Relaxed structures from a DFT study of an adlayer of NH3 on Al-terminated Al3Ti(110)

They can include metastable forms and reference structures, such as a clean host or a free molecule. Learned potentials proposed many of the starting structures, and made any amorphous part.

A slab (Al66H3NTi18), relaxed in rev-vdW-DF2 with the first 48 atoms held:
88
Lattice="10.842 0 0 -2.7105 12.9145 0 0 0 25" pbc="T T F"
Al 1.355 2.152 6
Al 4.066 2.152 6
Al 6.776 2.152 6
Al 9.487 2.152 6
Al -1.355 6.457 6
Al 1.355 6.457 6
Al 4.066 6.457 6
Al 6.776 6.457 6
Al -1.355 10.762 6
Al 1.355 10.762 6
Al 4.066 10.762 6
Al 6.776 10.762 6
Al 0 0 7.355
Ti 2.711 0 7.355
Al 5.421 0 7.355
Ti 8.132 0 7.355
Ti 0 4.305 7.355
Al 2.71 4.305 7.355
Ti 5.421 4.305 7.355
Al 8.132 4.305 7.355
Al 0 8.61 7.355
Ti 2.711 8.61 7.355
Al 5.421 8.61 7.355
Ti 8.131 8.61 7.355
Al 1.355 2.152 8.71
Al 4.066 2.152 8.71
Al 6.776 2.152 8.71
Al 9.487 2.152 8.71
Al -1.355 6.457 8.71
Al 1.355 6.457 8.71
Al 4.066 6.457 8.71
Al 6.776 6.457 8.71
Al -1.355 10.762 8.71
Al 1.355 10.762 8.71
Al 4.066 10.762 8.71
Al 6.776 10.762 8.71
Ti 0 0 10.066
Al 2.711 0 10.066
Ti 5.421 0 10.066
Al 8.132 0 10.066
Al 0 4.305 10.066
Ti 2.71 4.305 10.066
Al 5.421 4.305 10.066
Ti 8.132 4.305 10.066
Ti 0 8.61 10.066
Al 2.711 8.61 10.066
Ti 5.421 8.61 10.066
Al 8.131 8.61 10.066
Al 1.353 2.15 11.407
Al 4.066 2.152 11.409
Al 6.776 2.155 11.411
Al 9.485 2.153 11.407
Al -1.352 6.459 11.386
Al 1.355 6.457 11.402
Al 4.062 6.456 11.385
Al 6.776 6.457 11.421
Al -1.355 10.762 11.409
Al 1.358 10.765 11.407
Al 4.068 10.762 11.408
Al 6.777 10.759 11.411
Ti 2.711 0 12.786
Ti 8.132 0 12.784
Ti -0.001 4.304 12.776
Ti 5.413 4.312 12.78
Ti 2.713 8.611 12.777
Ti 8.14 8.604 12.781
Al 2.703 4.29 12.946
Al 0.009 8.625 12.947
Al 5.421 0.005 12.962
Al 8.122 4.333 12.985
Al 5.432 8.583 12.984
Al -2.71 12.911 12.962
Al 4.04 6.439 14.008
Al -1.327 6.475 14.01
Al 1.356 6.457 14.049
Al 1.353 2.152 14.062
Al 4.066 2.158 14.062
Al 6.773 2.161 14.062
Al 9.484 2.15 14.058
Al -1.355 10.758 14.061
Al 1.359 10.764 14.062
Al 4.07 10.766 14.058
Al 6.781 10.755 14.062
Al 6.781 6.46 14.177
N 6.736 6.424 16.275
H 6.39 5.512 16.598
H 6.094 7.142 16.632
H 7.658 6.59 16.694

A slab (Al66H12N4Ti18), relaxed in rev-vdW-DF2 with the first 48 atoms held:
100
Lattice="10.842 0 0 -2.7105 12.9145 0 0 0 25" pbc="T T F"
Al 1.355 2.152 6
Al 4.066 2.152 6
Al 6.776 2.152 6
Al 9.487 2.152 6
Al -1.355 6.457 6
Al 1.355 6.457 6
Al 4.066 6.457 6
Al 6.776 6.457 6
Al -1.355 10.762 6
Al 1.355 10.762 6
Al 4.066 10.762 6
Al 6.776 10.762 6
Al 0 0 7.355
Ti 2.711 0 7.355
Al 5.421 0 7.355
Ti 8.132 0 7.355
Ti 0 4.305 7.355
Al 2.71 4.305 7.355
Ti 5.421 4.305 7.355
Al 8.132 4.305 7.355
Al 0 8.61 7.355
Ti 2.711 8.61 7.355
Al 5.421 8.61 7.355
Ti 8.131 8.61 7.355
Al 1.355 2.152 8.71
Al 4.066 2.152 8.71
Al 6.776 2.152 8.71
Al 9.487 2.152 8.71
Al -1.355 6.457 8.71
Al 1.355 6.457 8.71
Al 4.066 6.457 8.71
Al 6.776 6.457 8.71
Al -1.355 10.762 8.71
Al 1.355 10.762 8.71
Al 4.066 10.762 8.71
Al 6.776 10.762 8.71
Ti 0 0 10.066
Al 2.711 0 10.066
Ti 5.421 0 10.066
Al 8.132 0 10.066
Al 0 4.305 10.066
Ti 2.71 4.305 10.066
Al 5.421 4.305 10.066
Ti 8.132 4.305 10.066
Ti 0 8.61 10.066
Al 2.711 8.61 10.066
Ti 5.421 8.61 10.066
Al 8.131 8.61 10.066
Al 1.355 2.152 11.416
Al 4.066 2.152 11.408
Al 6.776 2.152 11.416
Al 9.487 2.152 11.409
Al 1.352 6.455 11.412
Al 4.059 6.459 11.375
Al 6.773 6.455 11.412
Al 9.48 6.459 11.374
Al -1.352 10.764 11.412
Al 1.361 10.76 11.375
Al 4.069 10.764 11.411
Al 6.782 10.76 11.374
Ti 2.722 0 12.773
Ti 8.143 0 12.772
Ti -0.012 4.305 12.771
Ti 5.409 4.305 12.773
Ti 2.71 8.61 12.782
Ti 8.131 8.61 12.781
Al 2.694 4.313 12.947
Al 8.115 4.313 12.945
Al -2.694 12.907 12.945
Al 2.727 12.906 12.947
Al 0 8.61 12.997
Al 5.421 8.61 12.997
Al 4.063 6.467 13.985
Al 9.483 6.467 13.983
Al 1.358 10.753 13.985
Al 6.779 10.753 13.983
Al 1.355 2.152 14.075
Al 4.066 2.152 14.06
Al 6.776 2.153 14.076
Al 9.486 2.153 14.062
Al 1.359 6.44 14.143
Al 6.78 6.443 14.144
Al -1.359 10.777 14.144
Al 4.062 10.778 14.143
H 6.68 4.941 16.222
H 1.005 4.992 16.24
N 1.334 5.968 16.198
N 6.773 5.967 16.198
N 4.085 11.236 16.201
N -1.35 11.254 16.198
H 4.354 12.23 16.246
H -1.246 12.279 16.221
H 2.263 6.024 16.636
H 7.633 6.233 16.694
H 5.96 6.363 16.686
H 0.675 6.547 16.732
H 4.791 10.696 16.716
H -0.543 10.85 16.687
H -2.214 10.997 16.692
H 3.171 11.119 16.655

A slab (Al66H12N4Ti18), relaxed in rev-vdW-DF2 with the first 48 atoms held:
100
Lattice="10.842 0 0 -2.7105 12.9145 0 0 0 25" pbc="T T F"
Al 1.355 2.152 6
Al 4.066 2.152 6
Al 6.776 2.152 6
Al 9.487 2.152 6
Al -1.355 6.457 6
Al 1.355 6.457 6
Al 4.066 6.457 6
Al 6.776 6.457 6
Al -1.355 10.762 6
Al 1.355 10.762 6
Al 4.066 10.762 6
Al 6.776 10.762 6
Al 0 0 7.355
Ti 2.711 0 7.355
Al 5.421 0 7.355
Ti 8.132 0 7.355
Ti 0 4.305 7.355
Al 2.71 4.305 7.355
Ti 5.421 4.305 7.355
Al 8.132 4.305 7.355
Al 0 8.61 7.355
Ti 2.711 8.61 7.355
Al 5.421 8.61 7.355
Ti 8.131 8.61 7.355
Al 1.355 2.152 8.71
Al 4.066 2.152 8.71
Al 6.776 2.152 8.71
Al 9.487 2.152 8.71
Al -1.355 6.457 8.71
Al 1.355 6.457 8.71
Al 4.066 6.457 8.71
Al 6.776 6.457 8.71
Al -1.355 10.762 8.71
Al 1.355 10.762 8.71
Al 4.066 10.762 8.71
Al 6.776 10.762 8.71
Ti 0 0 10.066
Al 2.711 0 10.066
Ti 5.421 0 10.066
Al 8.132 0 10.066
Al 0 4.305 10.066
Ti 2.71 4.305 10.066
Al 5.421 4.305 10.066
Ti 8.132 4.305 10.066
Ti 0 8.61 10.066
Al 2.711 8.61 10.066
Ti 5.421 8.61 10.066
Al 8.131 8.61 10.066
Al 1.354 2.156 11.379
Al 4.064 2.15 11.406
Al 6.776 2.151 11.368
Al 9.486 2.155 11.417
Al -1.353 6.452 11.394
Al 1.361 6.461 11.415
Al 4.077 6.459 11.394
Al 6.781 6.455 11.409
Al -1.35 10.758 11.39
Al 1.356 10.761 11.411
Al 4.063 10.767 11.391
Al 6.777 10.762 11.419
Ti 2.7 0.001 12.765
Ti 0.01 4.316 12.778
Ti 5.429 4.298 12.779
Ti 2.725 8.61 12.771
Ti 8.147 8.607 12.773
Ti 5.411 12.913 12.794
Al 5.401 0.014 12.935
Al 8.143 4.283 12.927
Al 0.019 8.573 12.945
Al 5.441 8.644 12.943
Al 2.722 4.319 13.014
Al 8.111 12.902 13.024
Al 6.777 2.145 13.973
Al 1.349 2.158 13.987
Al 9.47 6.43 14.03
Al 4.104 6.465 14.026
Al -1.329 10.749 14.017
Al 4.039 10.778 14.021
Al 4.065 2.136 14.138
Al 9.481 2.163 14.148
Al 6.785 6.463 14.06
Al 1.354 10.761 14.065
Al 1.363 6.479 14.157
Al 6.771 10.748 14.164
N 4.083 1.751 16.209
N 9.449 2.682 16.192
H 9.424 3.713 16.178
N 1.376 7.009 16.201
H 1.588 8.018 16.189
H 6.879 9.215 16.213
N 6.776 10.241 16.212
H 4.117 0.725 16.291
H 3.216 2.071 16.657
H 4.892 2.151 16.7
H 8.633 2.337 16.712
H 10.311 2.398 16.674
H 2.122 6.542 16.731
H 0.478 6.866 16.68
H 5.913 10.487 16.711
H 7.583 10.632 16.712

A slab (Al66H12N4Ti18), relaxed in rev-vdW-DF2 with the first 48 atoms held:
100
Lattice="10.842 0 0 -2.7105 12.9145 0 0 0 25" pbc="T T F"
Al 1.355 2.152 6
Al 4.066 2.152 6
Al 6.776 2.152 6
Al 9.487 2.152 6
Al -1.355 6.457 6
Al 1.355 6.457 6
Al 4.066 6.457 6
Al 6.776 6.457 6
Al -1.355 10.762 6
Al 1.355 10.762 6
Al 4.066 10.762 6
Al 6.776 10.762 6
Al 0 0 7.355
Ti 2.711 0 7.355
Al 5.421 0 7.355
Ti 8.132 0 7.355
Ti 0 4.305 7.355
Al 2.71 4.305 7.355
Ti 5.421 4.305 7.355
Al 8.132 4.305 7.355
Al 0 8.61 7.355
Ti 2.711 8.61 7.355
Al 5.421 8.61 7.355
Ti 8.131 8.61 7.355
Al 1.355 2.152 8.71
Al 4.066 2.152 8.71
Al 6.776 2.152 8.71
Al 9.487 2.152 8.71
Al -1.355 6.457 8.71
Al 1.355 6.457 8.71
Al 4.066 6.457 8.71
Al 6.776 6.457 8.71
Al -1.355 10.762 8.71
Al 1.355 10.762 8.71
Al 4.066 10.762 8.71
Al 6.776 10.762 8.71
Ti 0 0 10.066
Al 2.711 0 10.066
Ti 5.421 0 10.066
Al 8.132 0 10.066
Al 0 4.305 10.066
Ti 2.71 4.305 10.066
Al 5.421 4.305 10.066
Ti 8.132 4.305 10.066
Ti 0 8.61 10.066
Al 2.711 8.61 10.066
Ti 5.421 8.61 10.066
Al 8.131 8.61 10.066
Al 1.361 2.151 11.375
Al 4.069 2.155 11.411
Al 6.782 2.151 11.375
Al 9.49 2.154 11.411
Al -1.355 6.457 11.416
Al 1.355 6.457 11.409
Al 4.066 6.457 11.416
Al 6.776 6.457 11.409
Al -1.359 10.76 11.411
Al 1.349 10.764 11.375
Al 4.062 10.76 11.411
Al 6.77 10.764 11.375
Ti 2.711 0 12.781
Ti 8.132 0 12.781
Ti 0.012 4.304 12.772
Ti 5.433 4.304 12.772
Ti 2.699 8.61 12.772
Ti 8.12 8.61 12.772
Al 2.727 4.296 12.947
Al 8.148 4.296 12.947
Al -0.016 8.617 12.947
Al 5.405 8.617 12.947
Al 0 0 12.996
Al 5.421 -0.001 12.996
Al 1.359 2.142 13.984
Al 6.78 2.142 13.984
Al 1.352 10.771 13.984
Al 6.773 10.772 13.984
Al 4.063 2.167 14.143
Al 9.483 2.167 14.143
Al -1.355 6.457 14.075
Al 1.355 6.457 14.061
Al 4.066 6.457 14.075
Al 6.776 6.457 14.061
Al -1.352 10.746 14.143
Al 4.069 10.747 14.143
N 4.084 2.631 16.2
N 9.505 2.635 16.199
H 4.318 3.634 16.237
H 9.75 3.635 16.235
H -1.609 9.273 16.232
H 3.83 9.27 16.231
N -1.374 10.276 16.198
N 4.049 10.276 16.198
H 4.814 2.12 16.711
H 10.229 2.117 16.713
H 3.178 2.484 16.663
H 8.597 2.498 16.66
H -0.467 10.419 16.662
H 4.951 10.436 16.665
H -2.102 10.786 16.711
H 3.309 10.773 16.708

A slab (Al66H12N4Ti18), relaxed in rev-vdW-DF2 with the first 48 atoms held:
100
Lattice="10.842 0 0 -2.7105 12.9145 0 0 0 25" pbc="T T F"
Al 1.355 2.152 6
Al 4.066 2.152 6
Al 6.776 2.152 6
Al 9.487 2.152 6
Al -1.355 6.457 6
Al 1.355 6.457 6
Al 4.066 6.457 6
Al 6.776 6.457 6
Al -1.355 10.762 6
Al 1.355 10.762 6
Al 4.066 10.762 6
Al 6.776 10.762 6
Al 0 0 7.355
Ti 2.711 0 7.355
Al 5.421 0 7.355
Ti 8.132 0 7.355
Ti 0 4.305 7.355
Al 2.71 4.305 7.355
Ti 5.421 4.305 7.355
Al 8.132 4.305 7.355
Al 0 8.61 7.355
Ti 2.711 8.61 7.355
Al 5.421 8.61 7.355
Ti 8.131 8.61 7.355
Al 1.355 2.152 8.71
Al 4.066 2.152 8.71
Al 6.776 2.152 8.71
Al 9.487 2.152 8.71
Al -1.355 6.457 8.71
Al 1.355 6.457 8.71
Al 4.066 6.457 8.71
Al 6.776 6.457 8.71
Al -1.355 10.762 8.71
Al 1.355 10.762 8.71
Al 4.066 10.762 8.71
Al 6.776 10.762 8.71
Ti 0 0 10.066
Al 2.711 0 10.066
Ti 5.421 0 10.066
Al 8.132 0 10.066
Al 0 4.305 10.066
Ti 2.71 4.305 10.066
Al 5.421 4.305 10.066
Ti 8.132 4.305 10.066
Ti 0 8.61 10.066
Al 2.711 8.61 10.066
Ti 5.421 8.61 10.066
Al 8.131 8.61 10.066
Al 1.355 2.152 11.416
Al 4.066 2.152 11.409
Al 6.776 2.152 11.416
Al 9.487 2.152 11.409
Al 1.352 6.455 11.412
Al 4.059 6.459 11.375
Al 6.773 6.455 11.412
Al 9.48 6.459 11.375
Al -1.352 10.764 11.412
Al 1.362 10.76 11.375
Al 4.069 10.764 11.412
Al 6.783 10.76 11.375
Ti 2.722 0 12.772
Ti 8.143 0 12.772
Ti -0.012 4.305 12.772
Ti 5.409 4.305 12.772
Ti 2.71 8.609 12.782
Ti 8.131 8.61 12.782
Al 2.694 4.313 12.946
Al 8.115 4.313 12.945
Al -2.694 12.907 12.946
Al 2.727 12.906 12.947
Al 0 8.61 12.997
Al 5.421 8.61 12.997
Al -1.358 6.466 13.984
Al 4.063 6.466 13.984
Al 1.358 10.752 13.984
Al 6.779 10.753 13.983
Al 1.355 2.152 14.075
Al 4.066 2.152 14.061
Al 6.776 2.152 14.076
Al 9.487 2.152 14.061
Al 1.359 6.441 14.143
Al 6.78 6.441 14.144
Al -1.359 10.778 14.143
Al 4.061 10.777 14.143
H 6.601 4.945 16.222
H 1.161 4.953 16.226
N 1.344 5.966 16.198
N 6.766 5.963 16.197
N 4.082 11.241 16.2
N -1.34 11.254 16.198
H 4.307 12.246 16.237
H -1.098 12.255 16.229
H 2.235 6.156 16.674
H 7.652 6.167 16.678
H 0.582 6.434 16.704
H 5.994 6.415 16.7
H -0.617 10.74 16.715
H 4.818 10.737 16.708
H -2.249 11.118 16.659
H 3.179 11.086 16.666

A slab (Al66H18N6Ti18), relaxed in rev-vdW-DF2 with the first 48 atoms held:
108
Lattice="10.842 0 0 -2.7105 12.9145 0 0 0 25" pbc="T T F"
Al 1.355 2.152 6
Al 4.066 2.152 6
Al 6.776 2.152 6
Al 9.487 2.152 6
Al -1.355 6.457 6
Al 1.355 6.457 6
Al 4.066 6.457 6
Al 6.776 6.457 6
Al -1.355 10.762 6
Al 1.355 10.762 6
Al 4.066 10.762 6
Al 6.776 10.762 6
Al 0 0 7.355
Ti 2.711 0 7.355
Al 5.421 0 7.355
Ti 8.132 0 7.355
Ti 0 4.305 7.355
Al 2.71 4.305 7.355
Ti 5.421 4.305 7.355
Al 8.132 4.305 7.355
Al 0 8.61 7.355
Ti 2.711 8.61 7.355
Al 5.421 8.61 7.355
Ti 8.131 8.61 7.355
Al 1.355 2.152 8.71
Al 4.066 2.152 8.71
Al 6.776 2.152 8.71
Al 9.487 2.152 8.71
Al -1.355 6.457 8.71
Al 1.355 6.457 8.71
Al 4.066 6.457 8.71
Al 6.776 6.457 8.71
Al -1.355 10.762 8.71
Al 1.355 10.762 8.71
Al 4.066 10.762 8.71
Al 6.776 10.762 8.71
Ti 0 0 10.066
Al 2.711 0 10.066
Ti 5.421 0 10.066
Al 8.132 0 10.066
Al 0 4.305 10.066
Ti 2.71 4.305 10.066
Al 5.421 4.305 10.066
Ti 8.132 4.305 10.066
Ti 0 8.61 10.066
Al 2.711 8.61 10.066
Ti 5.421 8.61 10.066
Al 8.131 8.61 10.066
Al 1.363 2.15 11.382
Al 4.07 2.153 11.408
Al 6.783 2.15 11.382
Al 9.491 2.153 11.408
Al -1.348 6.455 11.382
Al 1.36 6.458 11.408
Al 4.073 6.455 11.382
Al 6.781 6.458 11.408
Al -1.351 10.763 11.408
Al 1.362 10.76 11.382
Al 4.07 10.763 11.408
Al 6.783 10.76 11.382
Ti 0.013 4.299 12.774
Ti 5.434 4.299 12.774
Ti 2.724 8.604 12.774
Ti 8.145 8.604 12.774
Ti 0.013 12.909 12.774
Ti 5.434 12.909 12.774
Al 2.721 4.278 12.956
Al 8.142 4.278 12.956
Al 0.011 8.582 12.956
Al 5.431 8.583 12.956
Al -2.7 12.888 12.955
Al 2.721 12.887 12.956
Al 1.361 2.116 14.003
Al 6.782 2.117 14.004
Al 4.071 6.421 14.003
Al 9.492 6.422 14.005
Al 1.361 10.727 14.004
Al 6.782 10.726 14.003
Al 4.07 2.142 14.138
Al 9.491 2.142 14.138
Al 1.36 6.447 14.138
Al 6.781 6.447 14.137
Al -1.351 10.752 14.138
Al 4.07 10.752 14.138
H 4.207 3.714 16.142
H 9.638 3.716 16.138
H 1.512 8.021 16.137
H 6.918 8.018 16.142
H -1.221 12.326 16.141
H 4.224 12.325 16.137
N 4.07 2.69 16.177
N 9.494 2.694 16.177
N 1.363 7 16.176
N 6.781 6.995 16.177
N -1.353 11.302 16.177
N 4.074 11.304 16.177
H 4.863 2.29 16.695
H 10.283 2.289 16.699
H 3.192 2.486 16.672
H 8.613 2.497 16.671
H 2.148 6.592 16.7
H 7.573 6.595 16.695
H 0.479 6.808 16.668
H 5.903 6.789 16.672
H -0.559 10.906 16.695
H 4.859 10.896 16.7
H -2.23 11.092 16.672
H 3.191 11.112 16.669

A slab (Al66H18N6Ti18), relaxed in rev-vdW-DF2 with the first 48 atoms held:
108
Lattice="10.842 0 0 -2.7105 12.9145 0 0 0 25" pbc="T T F"
Al 1.355 2.152 6
Al 4.066 2.152 6
Al 6.776 2.152 6
Al 9.487 2.152 6
Al -1.355 6.457 6
Al 1.355 6.457 6
Al 4.066 6.457 6
Al 6.776 6.457 6
Al -1.355 10.762 6
Al 1.355 10.762 6
Al 4.066 10.762 6
Al 6.776 10.762 6
Al 0 0 7.355
Ti 2.711 0 7.355
Al 5.421 0 7.355
Ti 8.132 0 7.355
Ti 0 4.305 7.355
Al 2.71 4.305 7.355
Ti 5.421 4.305 7.355
Al 8.132 4.305 7.355
Al 0 8.61 7.355
Ti 2.711 8.61 7.355
Al 5.421 8.61 7.355
Ti 8.131 8.61 7.355
Al 1.355 2.152 8.71
Al 4.066 2.152 8.71
Al 6.776 2.152 8.71
Al 9.487 2.152 8.71
Al -1.355 6.457 8.71
Al 1.355 6.457 8.71
Al 4.066 6.457 8.71
Al 6.776 6.457 8.71
Al -1.355 10.762 8.71
Al 1.355 10.762 8.71
Al 4.066 10.762 8.71
Al 6.776 10.762 8.71
Ti 0 0 10.066
Al 2.711 0 10.066
Ti 5.421 0 10.066
Al 8.132 0 10.066
Al 0 4.305 10.066
Ti 2.71 4.305 10.066
Al 5.421 4.305 10.066
Ti 8.132 4.305 10.066
Ti 0 8.61 10.066
Al 2.711 8.61 10.066
Ti 5.421 8.61 10.066
Al 8.131 8.61 10.066
Al 1.347 2.155 11.381
Al 4.059 2.155 11.405
Al 6.769 2.155 11.381
Al 9.48 2.154 11.405
Al -1.356 6.457 11.379
Al 1.357 6.455 11.411
Al 4.065 6.457 11.38
Al 6.779 6.455 11.411
Al -1.352 10.764 11.376
Al 1.358 10.763 11.412
Al 4.069 10.764 11.376
Al 6.779 10.762 11.412
Ti 2.691 0.011 12.777
Ti 8.112 0.01 12.777
Ti -0.006 4.309 12.767
Ti 5.415 4.309 12.766
Ti 2.726 8.61 12.777
Ti 8.147 8.61 12.776
Al 2.71 4.321 12.944
Al 8.131 4.321 12.945
Al 5.388 0.02 12.984
Al 10.809 0.02 12.983
Al 0.027 8.627 12.98
Al 5.447 8.627 12.978
Al 1.345 2.183 13.999
Al 6.766 2.183 13.999
Al -1.341 6.473 13.997
Al 4.08 6.473 13.998
Al -1.364 10.783 13.984
Al 4.057 10.782 13.984
Al 4.051 2.155 14.135
Al 9.473 2.154 14.136
Al 1.374 6.471 14.144
Al 6.795 6.471 14.144
Al 1.341 10.778 14.144
Al 6.763 10.776 14.145
H 1.256 4.84 16.096
H 6.695 4.831 16.09
N 9.492 2.023 16.243
N 4.069 2.095 16.245
N 1.36 5.865 16.175
N 6.788 5.858 16.174
N 1.386 10.413 16.225
N 6.806 10.371 16.22
H 7.203 9.423 16.29
H 1.76 9.458 16.319
H 8.701 1.447 16.562
H 3.265 1.556 16.596
H 10.377 1.602 16.559
H 4.945 1.667 16.579
H 4.021 3.048 16.627
H 9.416 2.955 16.671
H 2.222 6.076 16.698
H 7.647 6.075 16.698
H 0.543 6.218 16.692
H 5.967 6.199 16.692
H 5.871 10.38 16.651
H 0.456 10.459 16.662
H 2.027 11.046 16.72
H 7.426 11.006 16.738

A slab (Al66H18N6Ti18), relaxed in rev-vdW-DF2 with the first 48 atoms held:
108
Lattice="10.842 0 0 -2.7105 12.9145 0 0 0 25" pbc="T T F"
Al 1.355 2.152 6
Al 4.066 2.152 6
Al 6.776 2.152 6
Al 9.487 2.152 6
Al -1.355 6.457 6
Al 1.355 6.457 6
Al 4.066 6.457 6
Al 6.776 6.457 6
Al -1.355 10.762 6
Al 1.355 10.762 6
Al 4.066 10.762 6
Al 6.776 10.762 6
Al 0 0 7.355
Ti 2.711 0 7.355
Al 5.421 0 7.355
Ti 8.132 0 7.355
Ti 0 4.305 7.355
Al 2.71 4.305 7.355
Ti 5.421 4.305 7.355
Al 8.132 4.305 7.355
Al 0 8.61 7.355
Ti 2.711 8.61 7.355
Al 5.421 8.61 7.355
Ti 8.131 8.61 7.355
Al 1.355 2.152 8.71
Al 4.066 2.152 8.71
Al 6.776 2.152 8.71
Al 9.487 2.152 8.71
Al -1.355 6.457 8.71
Al 1.355 6.457 8.71
Al 4.066 6.457 8.71
Al 6.776 6.457 8.71
Al -1.355 10.762 8.71
Al 1.355 10.762 8.71
Al 4.066 10.762 8.71
Al 6.776 10.762 8.71
Ti 0 0 10.066
Al 2.711 0 10.066
Ti 5.421 0 10.066
Al 8.132 0 10.066
Al 0 4.305 10.066
Ti 2.71 4.305 10.066
Al 5.421 4.305 10.066
Ti 8.132 4.305 10.066
Ti 0 8.61 10.066
Al 2.711 8.61 10.066
Ti 5.421 8.61 10.066
Al 8.131 8.61 10.066
Al 1.363 2.15 11.382
Al 4.071 2.153 11.408
Al 6.784 2.15 11.382
Al 9.492 2.153 11.408
Al -1.348 6.455 11.382
Al 1.36 6.458 11.408
Al 4.073 6.455 11.382
Al 6.781 6.458 11.408
Al -1.35 10.763 11.408
Al 1.363 10.76 11.382
Al 4.07 10.763 11.408
Al 6.784 10.76 11.382
Ti 0.014 4.3 12.774
Ti 5.435 4.299 12.774
Ti 2.724 8.604 12.774
Ti 8.145 8.604 12.774
Ti 0.014 12.909 12.774
Ti 5.435 12.909 12.774
Al 2.721 4.277 12.955
Al 8.142 4.277 12.955
Al 0.01 8.582 12.955
Al 5.431 8.582 12.956
Al -2.7 12.887 12.956
Al 2.721 12.887 12.956
Al 1.361 2.116 14.004
Al 6.782 2.116 14.004
Al 4.071 6.421 14.004
Al 9.492 6.421 14.004
Al 1.361 10.726 14.004
Al 6.782 10.726 14.004
Al 4.07 2.142 14.138
Al 9.491 2.143 14.138
Al 1.36 6.447 14.138
Al 6.781 6.447 14.138
Al -1.351 10.752 14.138
Al 4.07 10.752 14.138
H 4.217 3.727 16.127
H 9.637 3.727 16.128
H 1.504 8.032 16.128
H 6.927 8.032 16.127
H -1.204 12.337 16.127
H 4.216 12.337 16.128
N 4.071 2.706 16.174
N 9.492 2.705 16.174
N 1.359 7.011 16.174
N 6.782 7.011 16.174
N -1.35 11.315 16.174
N 4.071 11.315 16.174
H 4.858 2.304 16.699
H 10.279 2.303 16.699
H 3.189 2.514 16.668
H 8.609 2.513 16.667
H 2.146 6.609 16.699
H 7.57 6.609 16.698
H 0.477 6.818 16.667
H 5.9 6.818 16.668
H -0.562 10.914 16.699
H 4.858 10.913 16.699
H -2.232 11.123 16.668
H 3.188 11.123 16.668

A slab (Al66H18N6Ti18), relaxed in rev-vdW-DF2 with the first 48 atoms held:
108
Lattice="10.842 0 0 -2.7105 12.9145 0 0 0 25" pbc="T T F"
Al 1.355 2.152 6
Al 4.066 2.152 6
Al 6.776 2.152 6
Al 9.487 2.152 6
Al -1.355 6.457 6
Al 1.355 6.457 6
Al 4.066 6.457 6
Al 6.776 6.457 6
Al -1.355 10.762 6
Al 1.355 10.762 6
Al 4.066 10.762 6
Al 6.776 10.762 6
Al 0 0 7.355
Ti 2.711 0 7.355
Al 5.421 0 7.355
Ti 8.132 0 7.355
Ti 0 4.305 7.355
Al 2.71 4.305 7.355
Ti 5.421 4.305 7.355
Al 8.132 4.305 7.355
Al 0 8.61 7.355
Ti 2.711 8.61 7.355
Al 5.421 8.61 7.355
Ti 8.131 8.61 7.355
Al 1.355 2.152 8.71
Al 4.066 2.152 8.71
Al 6.776 2.152 8.71
Al 9.487 2.152 8.71
Al -1.355 6.457 8.71
Al 1.355 6.457 8.71
Al 4.066 6.457 8.71
Al 6.776 6.457 8.71
Al -1.355 10.762 8.71
Al 1.355 10.762 8.71
Al 4.066 10.762 8.71
Al 6.776 10.762 8.71
Ti 0 0 10.066
Al 2.711 0 10.066
Ti 5.421 0 10.066
Al 8.132 0 10.066
Al 0 4.305 10.066
Ti 2.71 4.305 10.066
Al 5.421 4.305 10.066
Ti 8.132 4.305 10.066
Ti 0 8.61 10.066
Al 2.711 8.61 10.066
Ti 5.421 8.61 10.066
Al 8.131 8.61 10.066
Al 1.363 2.15 11.382
Al 6.784 2.15 11.382
Al 4.071 2.153 11.408
Al 9.492 2.153 11.408
Al -1.347 6.455 11.382
Al 1.36 6.458 11.408
Al 4.074 6.455 11.382
Al 6.781 6.458 11.408
Al -1.35 10.763 11.408
Al 1.363 10.76 11.382
Al 4.071 10.763 11.408
Al 6.784 10.76 11.382
Ti 0.014 4.299 12.774
Ti 5.436 4.299 12.774
Ti 2.725 8.604 12.774
Ti 8.146 8.604 12.774
Ti 0.015 12.909 12.774
Ti 5.436 12.909 12.774
Al 2.722 4.277 12.956
Al 8.143 4.277 12.956
Al 0.011 8.582 12.956
Al 5.432 8.582 12.956
Al -2.699 12.886 12.956
Al 2.722 12.886 12.956
Al 1.362 2.115 14.004
Al 6.783 2.115 14.004
Al 4.072 6.42 14.004
Al 9.493 6.42 14.004
Al 1.362 10.725 14.004
Al 6.783 10.725 14.004
Al 4.072 2.142 14.138
Al 9.493 2.141 14.138
Al 1.361 6.447 14.138
Al 6.782 6.446 14.138
Al -1.349 10.752 14.138
Al 4.071 10.752 14.138
H 4.218 3.728 16.126
H 9.623 3.721 16.132
H 1.508 8.033 16.126
H 6.916 8.031 16.128
H -1.203 12.337 16.127
H 4.217 12.338 16.127
N 4.073 2.706 16.173
N 9.495 2.697 16.174
N 1.363 7.011 16.173
N 6.783 7.008 16.174
N -1.347 11.315 16.173
N 4.073 11.316 16.174
H 4.862 2.306 16.698
H 10.293 2.307 16.692
H 3.192 2.515 16.669
H 8.62 2.489 16.675
H 2.151 6.61 16.698
H 7.578 6.616 16.694
H 0.481 6.82 16.669
H 5.906 6.805 16.673
H -0.559 10.915 16.698
H 4.861 10.915 16.698
H -2.229 11.123 16.669
H 3.192 11.123 16.669
